Relaxed structures from a DFT study of the Al-rich antiphase boundary on (1 1 1) with displacement vector 1/2[1 -1 1] in CsCl-type NiAl

They can include metastable forms and reference structures, such as a clean host or a free molecule. Learned potentials proposed many of the starting structures, and made any amorphous part.

The faulted cell (Al24Ni22), relaxed in r2SCAN:
46
Lattice="4.05 0 -0.0001 2.025 3.5074 -0.0005 -2.0258 -1.1739 38.5176" pbc="T T T"
Ni 0 0 0
Al 4.05 2.338 0.826
Ni 2.025 1.168 1.655
Al -0.001 -0.002 2.48
Ni 4.049 2.336 3.306
Al 2.024 1.167 4.138
Ni -0.002 -0.003 4.952
Al 4.049 2.335 5.799
Ni 2.024 1.166 6.625
Al -0.001 -0.003 7.403
Ni 4.049 2.335 8.345
Al 2.024 1.165 9.024
Al -0.003 -0.005 10.235
Ni 4.047 2.331 10.914
Al 2.022 1.163 11.856
Ni -0.003 -0.006 12.633
Al 4.048 2.333 13.459
Ni 2.023 1.164 14.306
Al -0.002 -0.005 15.12
Ni 4.049 2.333 15.953
Al 2.024 1.164 16.779
Ni -0.001 -0.005 17.604
Al 4.049 2.333 18.432
Ni 2.024 1.164 19.259
Al -0.001 -0.005 20.085
Ni 4.05 2.334 20.913
Al 2.025 1.165 21.738
Ni 0 -0.005 22.565
Al 4.05 2.334 23.397
Ni 2.025 1.165 24.211
Al 0.001 -0.004 25.058
Ni 4.051 2.334 25.884
Al 2.026 1.166 26.662
Ni 0.002 -0.003 27.603
Al 4.051 2.334 28.283
Al 2.025 1.164 29.493
Ni -0.001 -0.006 30.173
Al 4.05 2.332 31.114
Ni 2.025 1.163 31.892
Al 0 -0.007 32.718
Ni 4.05 2.332 33.565
Al 2.025 1.162 34.379
Ni 0 -0.007 35.212
Al 4.049 2.33 36.038
Ni 2.024 1.161 36.863
Al -0.001 -0.009 37.691
